Relaxed structures: amorphous Si55Mg36Y9 oxide

A learned potential made each cell by melting and quenching, and DFT then relaxed it at 0 K.

A cell of the glass, with its volume free (Mg14O62Si21Y4), relaxed in r2SCAN+rVV10:
101
Lattice="10.7219 0 0 0 10.7219 0 0 0 10.7219" pbc="T T T"
O 4.088 8.085 0.009
Mg 1.316 1.016 0.124
O 8.69 5.575 0.069
Si 7.105 6.095 0.255
O 10.446 7.579 0.33
O 7.015 7.708 0.328
O 0.745 9.898 0.32
O 0.014 2.307 0.786
O 0.376 5.023 0.816
Si 9.985 6.149 0.912
Si 8.236 10.674 1.224
O 4.992 1.713 1.347
Si 3.517 2.424 1.346
O 2.02 7.719 1.646
Si 3.619 7.869 1.65
Mg 2.225 5.561 1.723
O 6.672 5.63 1.731
O 8.8 1.306 1.85
O 6.644 10.58 1.764
O 2.462 1.237 1.852
O 8.857 9.334 1.901
O 3.539 3.745 2.287
O 4.153 6.537 2.321
O 4.257 9.207 2.286
Si 10.182 2.253 2.369
Y 0.304 8.918 2.38
Si 5.885 1.068 2.537
O 9.59 6.498 2.453
Y 7.572 7.609 2.739
Mg 5.154 5.016 2.912
O 9.007 3.459 3.032
O 0.154 0.873 3.073
O 0.641 3.248 3.085
O 6.655 2.274 3.232
Si 1.786 0.828 3.351
Mg 10.458 4.928 3.547
O 1.823 9.972 3.621
O 1.762 5.628 3.694
O 5.063 0.361 3.757
Si 4.757 9.421 3.846
Si 7.66 3.337 3.946
Mg 2.332 3.508 3.942
O 6.125 8.602 4.005
O 6.781 4.676 4.206
O 2.672 1.66 4.419
O 0.332 7.934 4.352
O 3.997 4.924 4.776
O 8.41 7.822 4.819
O 3.749 9.184 5.026
Si 2.593 5.681 5.083
Si 9.865 7.265 5.221
O 9.794 5.64 5.273
O 8.143 2.737 5.422
Mg 4.394 1.239 5.463
Y 1.675 9.118 5.718
Mg 5.663 4.863 5.828
O 1.68 4.56 5.872
Mg 6.884 8.586 5.918
O 5.59 2.748 6.027
O 2.811 6.968 6.086
O 5.541 6.836 6.434
O 5.862 10.19 6.391
Si 7.065 2.529 6.646
O 10.383 7.809 6.695
O 1.021 2.272 6.796
O 0.547 10.47 6.902
Mg 9.2 5.089 7.061
Si 4.155 7.319 7.063
O 3.813 0.74 7.232
Si 1.363 3.776 7.27
O 7.245 4.093 7.478
O 8.097 9.066 7.456
O 3.957 8.824 7.639
Si 4.827 10.257 7.598
O 7.382 1.415 7.727
Si 0.665 1.046 7.83
Si 9.235 8.012 7.882
O 0.03 4.341 8.04
O 2.715 3.751 8.118
O 8.72 6.548 8.201
Mg 8.712 10.717 8.411
O 3.845 6.488 8.461
O 10.032 1.457 8.668
Mg 3.417 1.956 8.67
O 1.787 0.957 8.998
O 5.289 3.075 9.048
O 10.047 8.962 8.98
Si 6.656 3.948 9.068
O 5.359 10.508 9.149
O 1.762 7.942 9.37
Mg 6.568 1.354 9.562
Mg 3.756 4.401 9.574
O 6.276 5.382 9.745
Si 3.097 7.114 9.793
O 7.718 3.094 9.918
Y 9.907 3.462 9.962
Si 0.472 8.646 10.08
O 7.885 10.694 10.338
Mg 5.928 9.226 10.525
O 3.109 2.713 10.562
O 2.911 5.755 10.616

A cell of the glass, with its volume free (Mg14O62Si21Y4), relaxed in r2SCAN+rVV10:
101
Lattice="10.7591 0 0 0 10.7591 0 0 0 10.7591" pbc="T T T"
Si 9.158 2.605 0.198
O 1.414 10.647 0.172
O 2.444 3.787 0.3
Si 0.318 9.515 0.496
O 8.759 1.152 0.875
O 4.81 4.796 0.935
Mg 6.294 6.23 0.929
O 8.964 6.206 1.021
O 3.304 8.662 1.139
O 9.045 3.598 1.425
O 6.54 8.099 1.386
O 1.649 6.077 1.541
O 6.42 2.075 1.585
Si 8.554 5.015 2.049
Si 7.618 1.175 2.068
O 0.049 9.324 2.073
O 7.228 10.356 2.097
O 6.971 5.007 2.333
O 3.574 2.137 2.378
Y 10.428 7.056 2.393
Si 3.756 8.483 2.634
Y 5.366 3.494 2.729
Si 6.781 8.912 2.847
Si 2.443 5.884 2.92
O 3.702 6.906 3.046
O 8.335 8.146 3.073
Si 2.501 2.922 3.221
O 0.94 3.072 3.2
O 5.135 9.112 3.172
O 3.203 4.485 3.358
O 9.446 5.261 3.365
O 8.159 1.561 3.538
O 2.634 9.183 3.72
Mg 0.563 9.703 3.919
O 1.266 6.032 4.024
Mg 10.657 4.224 4.433
O 10.347 8.09 4.501
Si 8.745 8.668 4.603
O 7.108 9.356 4.574
O 9.499 10.305 4.713
O 2.948 2.616 4.837
Si 8.797 1.031 4.919
O 5.809 2.942 4.958
O 9.947 2.173 5.244
Si 3.267 9.235 5.271
O 3.694 0.087 5.405
O 7.351 5.034 5.669
Mg 0.768 7.018 5.659
Mg 2.955 4.485 5.767
O 8.234 7.604 5.843
O 4.32 8.185 5.757
Mg 5.906 1.174 5.922
Si 2.869 1.399 5.867
O 10.04 5.551 6.027
O 1.823 8.946 6.033
O 1.339 0.963 6.099
O 7.813 1.025 6.164
Si 6.109 4.044 6.152
Mg 6.165 8.588 6.238
Si 8.503 6.016 6.273
Si 0.214 2.099 6.532
O 0.972 3.52 6.491
O 4.751 4.875 6.464
O 2.176 5.989 6.684
O 3.715 2.08 7.098
O 5.638 10.379 7.133
O 6.602 3.151 7.455
Mg 0.614 5.176 7.519
Mg 3.976 6.615 7.504
O 5.965 7.258 7.701
O 0.278 7.76 7.699
Si 1.591 8.731 7.688
O 10.173 1.632 7.844
O 8.327 5.966 7.899
Mg 8.144 1.82 7.985
O 2.9 8.11 8.419
O 1.474 10.163 8.38
Si 3.631 2.171 8.719
Si 7.114 6.769 8.709
Si 5.697 10.645 8.705
O 7.098 0.548 9.136
O 2.035 2.317 9.057
O 4.305 0.779 9.19
Mg 0.378 0.662 9.346
Mg 6.585 3.836 9.308
Mg 9.895 8.036 9.25
O 4.49 3.368 9.435
O 0.709 4.801 9.42
O 7.972 7.992 9.361
O 3.425 5.787 9.587
O 8.291 2.964 9.668
O 5.453 9.436 9.742
O 6.558 5.713 9.8
Y 3.195 9.607 10.038
Si 1.228 3.419 10.056
O 9.8 9.87 10.235
Mg 1.731 6.406 10.376
O 0.005 2.437 10.525
Si 3.815 4.536 10.491
O 0.617 7.992 10.634
Y 7.51 9.626 10.71

A cell of the glass, with its volume free (Mg14O61Si22Y2), relaxed in r2SCAN+rVV10:
99
Lattice="10.7397 0 0 0 10.7397 0 0 0 10.7397" pbc="T T T"
O 6.342 2.026 0.111
O 3.279 8.704 0.428
O 10.713 3.151 0.55
O 9.064 5.377 0.485
O 3.299 0.563 0.602
Si 8.612 9.386 0.652
O 7.516 10.576 0.715
O 7.923 7.979 1.037
Si 7.013 1.235 1.319
Mg 10.188 1.313 1.36
Si 3.036 9.933 1.431
O 4.764 5.633 1.489
O 2.622 3.212 1.633
O 0.089 7.588 1.574
O 9.715 9.979 1.772
O 8.294 2.022 2.002
O 6.963 4.254 2.142
O 1.558 9.85 2.199
Mg 10.015 6 2.264
Si 0.161 8.935 2.323
Mg 0.793 3.654 2.441
O 5.993 0.944 2.523
O 4.179 9.744 2.599
Si 5.594 4.954 2.678
Si 8.102 3.41 2.93
Mg 7.328 7.539 2.862
O 0.321 1.83 2.997
Si 3.356 2.942 3.036
O 9.535 4.133 3.04
O 3.586 1.369 3.332
O 4.696 3.793 3.347
O 1.013 5.463 3.321
Si 4.78 0.292 3.379
O 6.081 6.122 3.682
Mg 1.204 0.355 3.877
O 8.877 6.82 3.892
O 10.568 8.879 3.939
O 2.312 3.273 4.225
O 6.729 8.784 4.151
O 7.665 3.21 4.492
O 2.453 7.477 4.47
Si 1.493 6.155 4.691
O 5.327 0.045 4.87
Si 9.83 7.748 4.875
O 2.473 10.221 5.003
Y 10.18 2.595 5.077
Mg 5.524 7.367 5.117
Mg 7.995 5.28 5.198
Si 6.73 9.98 5.216
O 7.84 0.363 5.365
O 10.725 0.561 5.355
O 0.185 6.745 5.478
Si 2.74 8.732 5.503
O 2.268 5.19 5.776
Si 2.405 3.569 5.86
O 4.257 8.52 6.007
O 9.021 8.438 6.141
Mg 7.063 2.051 6.232
O 7.014 6.666 6.177
O 1.215 2.661 6.404
O 9.329 4.464 6.358
O 3.813 3.075 6.524
Mg 9.369 0.042 6.586
Mg 1.419 0.488 6.702
O 6.675 9.224 6.743
O 1.727 8.655 6.816
O 9.016 2.033 7.013
Si 7.676 7.86 7.045
O 5.587 1.191 7.248
Mg 4.787 9.939 7.439
Si 4.161 1.882 7.608
Si 8.808 3.563 7.603
O 3.121 0.631 7.692
O 7.179 3.563 7.714
O 10.696 10.688 7.985
O 1.67 6.45 8.273
Si 1.941 8.031 8.291
O 7.926 7.525 8.55
O 3.536 8.237 8.605
O 1.942 3.755 8.872
O 9.509 3.931 9.032
O 4.321 2.441 9.157
Si 1.967 5.272 9.347
Mg 6.167 3.344 9.357
O 1.108 8.855 9.398
O 5.169 9.902 9.479
Si 0.064 10.116 9.464
O 3.433 5.599 10.007
Si 4.358 8.608 9.953
O 9.378 9.487 9.983
O 6.18 5.113 10.068
Mg 4.892 0.88 10.217
Mg 7.721 6.545 10.206
Y 2.024 2.244 10.392
Si 10.136 4.454 10.448
O 0.737 5.404 10.41
O 5.359 7.417 10.387
O 0.505 0.558 10.51
Si 4.885 5.864 10.629

A cell of the glass, with its volume free (Mg14O62Si21Y4), relaxed in r2SCAN+rVV10:
101
Lattice="10.9154 0 0 0 10.9154 0 0 0 10.9154" pbc="T T T"
O 1.296 4.069 0.065
Mg 8.427 1.428 0.188
Si 0.806 2.622 0.275
Si 4.986 5.62 0.255
O 4.967 3.989 0.351
Mg 1.834 5.895 0.392
O 0.077 6.861 0.351
O 7.527 7.948 0.4
Si 7.723 6.451 0.854
O 3.106 9.741 0.925
O 8.828 10.559 0.949
O 10.26 2.241 1.015
O 3.708 6.143 1.104
O 5.803 10.638 1.176
Mg 3.298 0.781 1.362
O 6.29 5.784 1.401
O 7.123 2.125 1.474
O 1.62 1.851 1.558
Si 10.31 6.939 1.805
Mg 6.081 3.74 1.925
O 8.846 6.258 2.011
Si 6.102 1.022 2.084
O 10.14 8.497 2.214
Si 9.612 10.003 2.239
Si 0.157 1.632 2.409
O 4.685 1.786 2.381
O 2.027 7.948 2.431
Si 3.237 9.022 2.363
O 10.911 0.045 2.502
O 0.384 6.11 2.843
O 4.597 8.355 2.899
Mg 4.506 6.32 2.983
O 2.897 10.297 3.397
O 8.676 10.163 3.539
O 6.536 0.749 3.643
Si 1.575 6.914 3.616
O 10.808 2.479 3.692
O 5.376 4.138 3.754
O 2.9 6.129 4.132
Mg 5.034 2.247 4.277
O 7.847 4.449 4.427
O 5.931 6.54 4.396
Si 7.743 0.062 4.54
Mg 5.598 8.416 4.64
Si 6.39 5.032 4.739
O 1.095 7.67 4.946
Si 3.055 10.274 5.015
Y 9.536 3.405 5.213
O 3.836 0.783 5.301
O 6.895 9.826 5.365
O 8.44 1.109 5.513
O 3.897 8.998 5.59
Mg 2.78 7.136 5.888
O 1.68 10.322 5.853
Mg 10.427 7.471 6.04
O 8.647 7.981 5.951
O 5.704 2.243 6.098
O 10.249 5.465 6.055
O 6.1 4.886 6.406
Si 7.584 8.889 6.638
Si 4.549 1.324 6.724
O 0.401 3.35 7.021
O 8.349 3.234 7.066
O 6.195 8.169 7.094
Si 0.154 4.909 7.316
O 1.526 5.846 7.388
Si 1.362 9.811 7.382
O 5.327 0.195 7.546
Si 7.117 4.143 7.493
O 3.812 6.926 7.546
O 0.467 8.496 7.513
O 3.397 2.042 7.605
Y 7.479 1.177 7.668
Mg 4.635 9.276 7.697
O 0.542 0.29 7.85
Mg 1.504 2.051 7.791
O 8.068 9.931 7.778
Mg 5.75 6.488 7.91
O 7.643 5.575 8.133
O 2.707 9.672 8.275
Si 2.747 6.12 8.49
O 6.341 3.216 8.572
O 10.246 5.157 8.725
O 3.166 4.695 9.047
O 9.199 7.514 9.099
Si 8.878 5.944 9.161
Si 10.757 0.398 9.345
O 9.306 1.081 9.325
Y 4.4 2.994 9.453
Mg 0.21 7.888 9.49
O 2.185 7.135 9.67
O 5.05 9.434 9.737
O 5.345 6.279 9.789
O 6.882 0.476 9.902
O 0.921 1.62 9.869
Y 8.312 9.405 9.985
O 10.748 9.84 9.971
Mg 3.193 8.88 10.082
O 4.249 1.035 10.495
Si 5.448 10.825 10.452
O 8.285 5.445 10.587

A cell of the glass, with its volume free (Mg14O62Si21Y4), relaxed in r2SCAN+rVV10:
101
Lattice="10.8341 0 0 0 10.8341 0 0 0 10.8341" pbc="T T T"
O 6.698 6.519 0.043
Mg 10.097 10.077 0
Si 10.435 7.299 0.209
Si 7.503 0.603 0.292
O 1.831 1.524 0.318
O 2.865 7.422 0.431
O 1.464 4.222 0.618
O 9.392 8.427 0.743
O 9.072 0.851 0.848
Si 5.568 5.659 0.766
Si 2.077 10.829 1.041
Si 9.658 2.408 1.054
Mg 7.934 7.326 1.249
Si 1.627 2.831 1.374
O 6.512 0.608 1.543
O 6.259 4.349 1.458
O 0.402 6.729 1.472
O 0.62 10.366 1.509
Mg 4.541 1.676 1.745
Y 2.36 5.802 1.841
O 8.408 3.028 1.873
O 3.333 0.068 2.021
O 0.143 2.349 2.029
O 4.936 6.553 1.98
O 2.902 2.9 2.344
O 8.494 5.697 2.251
Si 7.629 4.368 2.356
O 6.989 8.111 2.845
Mg 10.175 6.356 3.1
Mg 10.475 0.401 3.285
Si 5.534 7.376 3.275
O 8.545 10.249 3.397
Y 7.261 1.271 3.635
O 5.048 1.754 3.665
O 4.511 8.511 3.705
O 0.898 5.641 3.821
Mg 4.267 10.574 3.759
O 7.161 4.006 3.86
Si 8.21 8.761 3.864
O 3.301 5.216 3.974
O 9.447 7.816 4.01
O 9.332 1.765 4.236
Mg 3.657 3.236 4.19
O 5.892 6.291 4.401
O 1.046 0.614 4.476
Si 2.056 5.628 4.931
Si 6.384 4.877 5.052
O 5.93 10.698 5.111
Mg 3.592 8.41 5.412
O 7.524 8.697 5.396
O 3.183 10.255 5.377
Si 2.118 0.632 5.627
O 5.19 3.951 5.57
O 3.067 1.974 5.689
O 2.225 7.091 5.707
Si 9.073 2.152 5.782
O 7.441 2.055 5.88
O 9.594 3.684 6.063
O 7.511 5.347 6.107
Y 5.265 1.845 6.207
O 1.813 4.592 6.165
Si 6.329 9.55 6.163
O 5.147 8.55 6.589
O 9.834 6.394 6.667
O 9.73 1.074 6.821
Si 8.963 4.994 6.786
Mg 8.793 8.054 6.764
O 1.415 0.296 7.116
O 10.319 9.249 7.135
Y 0.877 7.491 7.428
O 7.08 10.156 7.494
Si 10.687 10.8 7.516
Si 1.803 4.397 7.784
O 5.094 1.113 8.274
O 0.91 3.196 8.305
O 3.35 4.337 8.285
O 8.71 4.709 8.34
Mg 4.694 7.791 8.314
O 1.085 5.675 8.514
O 5.467 6.067 8.455
O 7.783 7.975 8.522
O 2.786 8.185 8.616
Si 7.03 9.347 8.939
O 5.714 3.575 9.006
Si 4.673 4.819 9.036
O 10.633 0.138 9.146
Mg 7.677 6.129 9.212
Mg 10.4 4.593 9.438
O 5.476 9.226 9.403
Mg 0.609 1.85 9.533
Si 5.621 2.05 9.504
Mg 4.187 10.71 9.569
O 7.132 1.738 10.035
O 0.601 8.185 10.008
Si 2.261 8.342 10.152
O 7.794 10.101 10.196
O 9.568 6.203 10.267
O 10.042 2.945 10.461
O 2.554 9.973 10.492
O 4.564 1.596 10.634
O 4.37 5.102 10.661

A cell of the glass, with its volume free (Mg14O64Si22Y4), relaxed in r2SCAN+rVV10:
104
Lattice="10.9025 0 0 0 10.9025 0 0 0 10.9025" pbc="T T T"
Si 3.729 6.381 0.088
O 5.214 10.498 0.269
O 6.058 2.156 0.451
Mg 0.759 7.854 0.488
O 6.861 8.453 0.519
O 2.189 6.137 0.706
O 1.379 0.812 0.778
Mg 1.583 2.717 1.08
O 8.337 5.71 1.071
O 2.316 9.209 1.129
O 10.64 9.515 1.289
O 4.647 6.664 1.416
Si 6.34 9.84 1.364
O 6.121 4.404 1.472
Si 1.143 10.283 1.458
O 7.548 10.823 1.587
Mg 6.578 6.303 1.747
O 3.28 2.862 1.915
Si 6.47 2.912 1.881
O 0.564 4.182 1.907
Si 1.305 5.62 2.025
O 0.064 6.678 1.974
O 8.058 2.698 2.199
Mg 9.117 10.046 2.371
O 5.491 9.496 2.665
Mg 3.457 9.676 2.796
Y 9.492 5.229 2.874
O 10.043 0.941 3.051
O 1.4 10.502 3.093
Si 3.918 2.215 3.196
O 5.614 2.363 3.152
Mg 3.946 6.355 3.273
O 3.922 0.615 3.419
O 2.131 5.749 3.403
Si 8.811 2.026 3.512
O 7.531 6.587 3.457
O 8.23 9.157 3.816
Si 0.403 0.449 4.019
O 3.575 8.129 4.042
O 9.587 3.3 4.098
Y 5.964 0.207 4.431
Si 7.568 7.87 4.428
O 7.85 1.233 4.48
O 3.418 2.947 4.579
O 1.179 1.613 4.782
O 4.856 5.843 4.859
O 10.299 5.983 4.922
O 10.618 10.329 5.072
O 6.154 8.401 5.19
Mg 1.426 5.834 5.26
Si 4.462 8.473 5.323
Si 2.155 2.715 5.565
O 4.285 10.011 5.679
O 1.146 3.95 5.783
Mg 10.167 3.442 5.914
O 8.219 7.346 5.905
Si 9.253 6.083 6.149
O 8.575 4.635 6.365
Si 4.665 5.9 6.434
O 5.55 1.133 6.559
Si 0.014 10.639 6.624
O 4.259 7.592 6.716
O 10.242 1.287 6.822
O 1.428 7.047 6.891
O 1.565 10.423 6.941
Mg 3.56 0.338 6.976
O 2.681 2.129 6.995
O 3.499 5.006 7.027
Mg 6.638 7.712 7.153
O 6.064 5.873 7.274
O 9.916 6.388 7.604
O 7.835 2.127 7.666
Mg 7.189 4.369 7.735
O 9.993 9.758 7.65
Si 6.218 1.753 7.855
Si 9.358 1.789 8.115
Si 0.537 6.475 8.113
O 10.059 3.235 8.324
Y 2.242 8.67 8.27
O 5.588 3.182 8.36
O 1.091 4.964 8.488
Y 3.221 3.644 8.625
O 6.63 8.679 8.831
O 3.579 10.28 8.766
O 6.164 0.75 9.14
Si 10.119 10.156 9.254
O 9.568 0.812 9.358
Si 0.166 3.961 9.389
O 0.721 7.42 9.4
O 0.78 10.071 9.603
O 7.578 4.446 9.678
O 8.31 6.891 9.721
Mg 4.888 9.155 9.665
Mg 2.265 0.484 9.939
O 3.703 7.623 9.928
O 3.822 1.741 10.045
O 1.278 2.994 10.01
Si 7.72 8.356 9.986
O 9.002 9.319 10.049
O 4.148 5.013 10.193
O 10.128 4.901 10.295
Si 5.236 1.084 10.438
Mg 5.815 4.026 10.401
Si 8.592 5.444 10.422
